Relaxed point defects in Ti3NbC (C2/m)

Each is one defect in a periodic cell, named by the atoms that it adds and removes. Nearby atoms may have rearranged, and its site needn't be the most stable one. Unless it was free, the lattice is the bulk crystal's, which may come from another functional.

One interstitial He atom (C10HeNb10Ti30), relaxed in r2SCAN with the lattice free:
51
Lattice="2.7783 -4.4028 -6.8539 2.1859 -6.6056 6.8844 -9.928 0.0002 -0.0593" pbc="T T T"
Ti -3.823 -4.356 -6.413
C 1.302 -4.368 -6.43
Ti -6.748 -4.341 -5.51
Ti -4.597 -6.556 -4.551
Ti 0.36 -4.365 -4.528
Nb 2.669 -6.561 -3.705
Nb -2.323 -4.36 -3.715
Nb 0.112 -6.609 -3.171
Nb -4.878 -4.345 -3.162
Nb 0.051 -2.158 -3.243
Ti -2.608 -6.572 -2.361
Ti -7.579 -4.356 -2.39
Ti -2.724 -2.162 -2.41
Ti -0.445 -8.775 -1.385
Ti -5.409 -6.556 -1.418
Ti -0.442 -4.517 -1.407
Ti -5.419 -2.16 -1.413
He -0.26 -2.168 -0.805
Ti -3.364 -8.763 -0.508
C -3.53 -6.565 -0.461
Ti 1.6 -6.566 -0.46
Ti -3.361 -4.365 -0.509
Ti -8.24 -2.162 -0.505
C -3.534 -2.162 -0.451
C 1.434 -8.765 -0.425
C 1.432 -4.367 -0.428
C -1.484 -8.765 0.43
C -6.444 -6.567 0.406
Ti -6.597 -4.37 0.439
C -1.471 -4.357 0.42
C -6.427 -2.162 0.419
Ti 3.311 -8.762 0.517
Ti -1.643 -6.568 0.465
Ti -1.742 -2.165 0.601
Ti 0.39 -8.767 1.403
Ti -4.559 -6.562 1.368
Ti 0.399 -4.388 1.4
Ti -4.566 -2.157 1.376
Ti -2.452 -8.764 2.297
Ti -2.423 -4.388 2.32
Ti 2.555 -6.55 2.355
Nb -5.132 -8.76 3.125
Nb -5.099 -4.369 3.13
Nb -0.132 -6.568 3.171
Nb -2.692 -6.582 3.73
Nb -7.654 -4.328 3.67
Ti -5.39 -6.569 4.5
Ti -0.43 -4.359 4.526
Ti 1.742 -6.419 5.482
C -6.316 -6.564 6.398
Ti -1.18 -6.565 6.38

One interstitial H atom (C16HNb16Ti48), relaxed in r2SCAN with the lattice free:
81
Lattice="-2.777 8.7761 6.8648 5.554 0 -13.7296 -12.6703 0 6.818" pbc="T T T"
Ti 3.168 0.001 -11.405
Nb 0.482 0.001 -10.603
Nb 2.896 2.197 -10.025
Ti 0.213 2.199 -9.222
Ti 2.358 0.001 -8.264
Ti 2.359 4.392 -8.263
Ti -0.542 0.001 -7.398
Ti -0.56 4.388 -7.361
C -5.665 0.001 -7.346
C -0.713 2.194 -7.325
C -3.626 2.197 -6.465
Ti -3.784 0.001 -6.426
C 1.323 0.001 -6.44
Ti 1.167 2.195 -6.396
C 1.323 4.389 -6.438
Ti 1.165 6.584 -6.394
H -1.759 0.001 -5.717
Ti -6.699 0.001 -5.522
Ti -1.753 2.207 -5.505
Ti -1.749 6.585 -5.5
Ti -4.546 2.19 -4.56
Ti 0.454 0.001 -4.519
Ti 0.4 4.387 -4.538
Nb -7.231 2.196 -3.763
Nb -2.282 0.001 -3.746
Nb -2.282 4.391 -3.744
Nb -4.838 0.001 -3.171
Nb 0.118 2.195 -3.162
Nb -4.825 4.386 -3.187
Nb 0.119 6.582 -3.16
Ti -7.518 0.001 -2.384
Ti -2.565 2.194 -2.351
Ti -7.509 4.39 -2.377
Ti -2.564 6.58 -2.357
Ti -0.421 0.001 -1.399
Ti -5.367 2.196 -1.421
Ti -0.418 4.387 -1.399
Ti -5.369 6.572 -1.428
C -8.436 0.001 -0.486
Ti -3.335 0.001 -0.501
Ti -8.282 2.196 -0.525
C -3.491 2.197 -0.459
C -8.437 4.389 -0.483
Ti -3.337 4.391 -0.496
Ti -8.282 6.584 -0.522
C -3.49 6.585 -0.46
Ti -6.556 0.001 0.44
C -1.457 0.001 0.428
C -6.402 2.196 0.403
Ti -6.557 4.391 0.447
C -1.454 4.39 0.427
C -6.403 6.582 0.4
Ti -1.612 2.195 0.471
Ti -1.61 6.584 0.469
Ti -9.466 0.001 1.338
Ti -9.472 4.391 1.341
Ti -4.526 2.194 1.365
Ti -4.53 6.572 1.36
Ti -7.324 2.196 2.301
Ti -2.377 4.392 2.326
Ti -7.323 6.589 2.305
Nb -10.011 2.194 3.094
Nb -5.059 4.388 3.121
Nb -10.008 6.583 3.102
Nb -7.604 0.001 3.69
Nb -7.602 4.393 3.677
Nb -2.659 6.584 3.703
Ti -10.275 0.001 4.498
Ti -10.286 4.389 4.488
Ti -5.342 6.585 4.514
Ti -8.146 2.207 5.437
Ti -8.144 6.583 5.444
Ti -11.059 2.195 6.343
Ti -11.059 6.583 6.34
C -11.214 4.39 6.382
C -6.268 6.582 6.406
Ti -9.334 4.388 7.312
C -9.179 6.583 7.268
Ti -12.249 4.388 8.205
Ti -10.101 6.583 9.166
Nb -12.788 6.585 9.959

One interstitial F atom (C16FNb16Ti48), relaxed in r2SCAN with the lattice free:
81
Lattice="-2.7862 8.7957 6.8801 5.5725 0 -13.7602 -12.6679 0 6.8511" pbc="T T T"
Nb 2.905 2.188 -10.049
Ti 0.205 2.188 -9.236
Ti 2.333 0.007 -8.275
Ti 2.333 4.369 -8.275
Ti -0.579 4.39 -7.381
C -0.725 2.188 -7.347
C -3.638 2.188 -6.475
Ti 1.135 2.188 -6.379
C 1.302 4.392 -6.449
Ti 1.15 6.584 -6.421
Ti -1.754 2.188 -5.518
Ti -1.768 6.579 -5.503
Ti -4.532 2.188 -4.556
Ti 0.38 4.421 -4.556
Ti 0.371 8.767 -4.533
Nb -2.316 0.003 -3.763
Nb -7.216 2.188 -3.786
Nb -2.316 4.374 -3.763
Nb -2.315 8.778 -3.73
Nb 0.163 2.188 -3.363
Nb -4.852 4.381 -3.165
Nb 0.072 6.608 -3.13
Ti -7.531 4.379 -2.358
Ti -2.57 2.188 -2.324
Ti -2.596 6.576 -2.346
Ti -5.384 2.188 -1.409
Ti -0.458 4.427 -1.394
Ti -5.399 6.585 -1.409
F -0.584 2.188 -1.209
Ti -8.303 2.188 -0.49
C -8.459 4.384 -0.464
Ti -3.381 4.402 -0.477
Ti -8.311 6.584 -0.514
C -3.524 6.589 -0.451
C -8.472 8.791 -0.472
Ti -3.366 8.782 -0.501
C -3.507 2.188 -0.437
C -6.42 2.188 0.415
C -1.487 4.4 0.441
C -6.432 6.589 0.421
C -1.484 8.781 0.431
Ti -6.579 4.391 0.464
Ti -1.636 6.589 0.459
Ti -6.582 8.785 0.453
Ti -1.696 2.188 0.595
Ti -4.557 2.188 1.39
Ti -9.489 4.399 1.361
Ti -4.554 6.594 1.377
Ti -9.492 8.754 1.38
Ti -7.335 2.188 2.315
Ti -2.415 4.406 2.347
Ti -7.356 6.595 2.316
Ti -2.406 8.751 2.324
Nb -9.976 2.188 3.109
Nb -10.05 6.587 3.135
Nb -5.101 4.395 3.15
Nb -7.636 4.395 3.701
Nb -7.639 8.792 3.715
Nb -2.714 6.565 3.75
Ti -10.307 4.398 4.511
Ti -5.382 6.597 4.534
Ti -10.317 8.793 4.522
Ti -8.175 2.188 5.458
Ti -8.186 6.587 5.471
Ti -3.244 8.746 5.486
Ti -11.069 2.188 6.384
C -11.258 4.381 6.408
Ti -11.097 6.589 6.366
C -6.31 6.584 6.429
C -11.245 8.789 6.416
Ti -6.168 8.771 6.404
Ti -9.369 4.388 7.333
C -9.218 6.583 7.301
Ti -9.365 8.782 7.344
C -4.274 8.772 7.321
Ti -12.275 8.774 8.241
Ti -12.279 4.419 8.26
Ti -10.142 6.577 9.196
Nb -12.837 6.585 10.015
Nb -10.422 8.778 10.581
Ti -13.094 8.775 11.391

One interstitial N atom (C16NNb16Ti48), relaxed in r2SCAN with the lattice free:
81
Lattice="-2.7877 8.7884 6.9063 5.5754 0 -13.8125 -12.6362 0 6.8927" pbc="T T T"
Ti 3.2 0.004 -11.485
Nb 0.521 0.004 -10.669
Nb 2.934 2.209 -10.075
Ti 0.262 2.205 -9.279
Ti 2.368 0.004 -8.309
Ti 2.381 4.401 -8.303
C -5.583 0.004 -7.355
Ti -0.575 0.004 -7.38
C -0.668 2.224 -7.395
Ti -0.524 4.4 -7.386
Ti -3.631 0.004 -6.47
C 1.333 0.004 -6.482
C -3.562 2.21 -6.489
C 1.356 4.394 -6.473
Ti 1.211 2.207 -6.448
Ti 1.202 6.592 -6.419
N -1.591 0.004 -5.621
Ti -1.687 2.064 -5.579
Ti -6.626 0.004 -5.536
Ti -1.699 6.6 -5.513
Ti 0.31 0.004 -4.646
Ti -4.495 2.198 -4.582
Ti 0.424 4.382 -4.582
Nb -7.163 2.207 -3.753
Nb -2.217 4.39 -3.781
Nb -2.386 0.004 -3.619
Nb -4.939 0.004 -3.158
Nb -4.755 4.389 -3.195
Nb 0.147 6.588 -3.169
Nb 0.137 2.204 -3.137
Ti -7.464 4.403 -2.353
Ti -2.526 6.592 -2.372
Ti -7.505 0.004 -2.342
Ti -2.53 2.243 -2.322
Ti -0.422 0.004 -1.397
Ti -5.331 2.219 -1.395
Ti -0.407 4.396 -1.397
Ti -5.331 6.56 -1.448
Ti -3.305 0.004 -0.51
Ti -8.242 2.207 -0.492
C -8.378 4.404 -0.452
Ti -3.312 4.397 -0.479
Ti -8.224 6.607 -0.499
C -3.455 6.573 -0.489
C -8.407 0.004 -0.44
C -3.465 2.205 -0.442
C -1.437 0.004 0.442
C -6.363 2.2 0.431
C -1.432 4.403 0.433
C -6.349 6.587 0.417
Ti -6.518 0.004 0.461
Ti -1.586 2.206 0.487
Ti -6.502 4.396 0.478
Ti -1.577 6.59 0.458
Ti -4.474 6.734 1.327
Ti -9.438 0.004 1.384
Ti -4.487 2.197 1.394
Ti -9.41 4.401 1.378
Ti -7.283 2.197 2.331
Ti -2.364 4.415 2.324
Ti -7.282 6.599 2.324
Nb -9.967 2.204 3.138
Nb -5.005 4.407 3.125
Nb -9.95 6.59 3.153
Nb -7.617 0.004 3.744
Nb -7.543 4.408 3.711
Nb -2.651 6.593 3.77
Ti -10.298 0.004 4.52
Ti -10.252 4.394 4.553
Ti -5.318 6.554 4.584
Ti -8.119 2.237 5.459
Ti -8.119 6.579 5.511
Ti -11.012 2.19 6.407
Ti -11.029 6.591 6.414
C -11.166 4.394 6.454
C -6.253 6.592 6.464
C -9.151 6.597 7.337
Ti -9.29 4.401 7.384
Ti -12.198 4.396 8.284
Ti -10.07 6.6 9.237
Nb -12.754 6.593 10.044

One interstitial B atom (BC16Nb16Ti48), relaxed in r2SCAN with the lattice free:
81
Lattice="-2.8036 8.781 6.9596 5.6072 0 -13.9191 -12.6513 0 6.9689" pbc="T T T"
Ti 3.213 0.004 -11.593
Nb 0.558 0.004 -10.74
Nb 2.99 2.195 -10.137
Ti 0.282 2.208 -9.334
Ti 2.384 0.004 -8.358
Ti 2.396 4.386 -8.36
Ti -0.525 0.004 -7.476
C -0.646 2.233 -7.462
C -5.59 0.004 -7.428
Ti -0.502 4.399 -7.437
Ti -3.648 0.004 -6.545
C 1.369 0.004 -6.532
C -3.557 2.227 -6.547
Ti 1.219 2.199 -6.495
C 1.381 4.387 -6.518
Ti 1.224 6.584 -6.463
Ti -6.61 0.004 -5.604
B -1.572 0.004 -5.568
Ti -1.672 2.173 -5.634
Ti -1.678 6.591 -5.547
Ti 0.41 0.004 -4.653
Ti -4.439 2.174 -4.63
Ti 0.452 4.397 -4.627
Nb -7.082 2.219 -3.775
Nb -2.196 4.374 -3.797
Nb -2.494 0.004 -3.608
Nb -5.113 0.004 -3.17
Nb 0.116 2.228 -3.168
Nb -4.75 4.372 -3.207
Nb 0.187 6.594 -3.178
Ti -2.522 6.581 -2.375
Ti -7.548 0.004 -2.301
Ti -2.512 2.255 -2.284
Ti -7.465 4.394 -2.333
Ti -0.445 0.004 -1.416
Ti -5.328 2.221 -1.374
Ti -0.408 4.404 -1.401
Ti -5.336 6.565 -1.443
Ti -3.317 0.004 -0.477
Ti -8.243 2.203 -0.465
Ti -3.305 4.391 -0.477
Ti -8.237 6.587 -0.502
C -3.45 6.557 -0.503
C -8.405 0.004 -0.4
C -3.468 2.204 -0.421
C -8.381 4.392 -0.434
C -1.436 0.004 0.448
C -1.423 4.403 0.441
C -6.361 6.563 0.412
Ti -6.516 0.004 0.488
C -6.361 2.198 0.456
Ti -1.58 2.205 0.496
Ti -6.505 4.385 0.487
Ti -1.585 6.591 0.465
Ti -4.476 6.617 1.326
Ti -9.429 0.004 1.414
Ti -4.481 2.199 1.412
Ti -9.403 4.388 1.398
Ti -2.352 4.392 2.333
Ti -7.242 6.615 2.329
Ti -7.288 2.202 2.357
Nb -9.999 2.21 3.187
Nb -5 4.415 3.163
Nb -9.886 6.571 3.184
Nb -7.608 0.004 3.75
Nb -7.553 4.417 3.752
Nb -2.688 6.562 3.791
Ti -10.274 0.004 4.592
Ti -10.269 4.395 4.627
Ti -5.316 6.535 4.676
Ti -8.139 2.225 5.517
Ti -8.132 6.569 5.586
Ti -11.041 2.202 6.458
C -11.184 4.398 6.526
Ti -11.046 6.587 6.494
C -6.271 6.585 6.538
Ti -9.308 4.405 7.447
C -9.165 6.592 7.416
Ti -12.206 4.402 8.358
Ti -10.091 6.588 9.316
Nb -12.803 6.579 10.147

One interstitial Al atom (AlC16Nb16Ti48), relaxed in r2SCAN with the lattice free:
81
Lattice="2.9371 8.5985 -7.142 5.8332 -0.0083 -14.3112 -12.8288 -0.0191 7.3" pbc="T T T"
Nb 6.109 6.464 -17.478
Ti 3.376 6.416 -16.712
Ti 5.483 4.296 -15.704
Ti 2.562 4.281 -14.786
C 2.455 6.433 -14.808
C -2.573 8.471 -14.641
C 4.457 4.287 -13.873
C -0.52 6.451 -13.888
Ti 4.344 6.451 -13.903
Ti -0.621 8.555 -13.861
Ti 4.295 2.15 -13.81
Ti 1.445 6.497 -13.004
Ti 1.343 2.226 -12.755
Ti 3.602 4.332 -11.966
Ti 3.514 8.586 -12.026
Ti 3.559 0.108 -11.764
Nb -1.025 6.486 -11.603
Al 0.886 8.566 -11.165
Nb 0.814 0.063 -10.999
Nb -4.006 6.485 -11.005
Nb 0.885 4.373 -10.941
Nb 2.763 6.413 -10.475
Nb 3.009 2.293 -10.235
Nb -1.866 4.38 -10.133
Ti 0.309 2.245 -9.468
Ti -4.593 4.395 -9.356
Ti -4.605 8.565 -9.307
Ti 0.263 6.661 -9.215
Ti 2.547 0.024 -8.556
Ti -2.459 2.197 -8.506
Ti 2.548 4.453 -8.397
Ti 2.496 8.496 -8.441
Ti -2.441 6.497 -8.31
Ti -0.35 0.003 -7.714
C -0.549 2.169 -7.575
Ti -5.366 2.116 -7.49
Ti -0.423 4.317 -7.474
C -5.471 4.259 -7.447
Ti -5.365 6.442 -7.381
C -0.574 6.451 -7.324
C 1.508 0.006 -6.736
Ti 1.369 2.154 -6.715
C -3.437 2.093 -6.625
C 1.479 4.301 -6.587
Ti -3.579 4.261 -6.532
C -3.467 6.43 -6.465
Ti 1.31 6.465 -6.411
Ti -1.522 2.058 -5.773
Ti -6.485 4.254 -5.606
Ti -6.539 0.172 -5.498
Ti -1.597 6.407 -5.511
Ti -4.209 2.02 -4.653
Ti 0.608 4.219 -4.653
Ti -4.405 6.394 -4.573
Nb -7.039 2.116 -3.795
Nb -2.067 4.124 -3.784
Nb -7.189 6.391 -3.839
Nb -0.132 2.092 -3.179
Nb -4.75 4.124 -3.133
Nb -4.714 0.001 -2.905
Ti -7.529 4.068 -2.296
Ti -2.687 1.882 -2.176
Ti -5.206 6.42 -1.452
Ti -7.856 6.441 -1.262
Ti -5.372 2.09 -1.199
C -8.42 0.02 -0.264
C -3.477 2.169 -0.266
Ti -8.307 2.177 -0.246
C -8.395 4.428 -0.249
Ti -3.433 0.01 -0.107
C -1.435 0.02 0.585
C -6.386 2.184 0.646
Ti -6.483 4.338 0.566
Ti -6.546 0.01 0.705
Ti -8.609 6.463 0.774
Ti -9.462 0.013 1.566
Ti -9.482 4.129 1.713
Ti -7.276 2.211 2.566
Nb -10.151 2.169 3.37
Nb -7.7 0.054 3.968
Ti -10.507 0.175 4.745
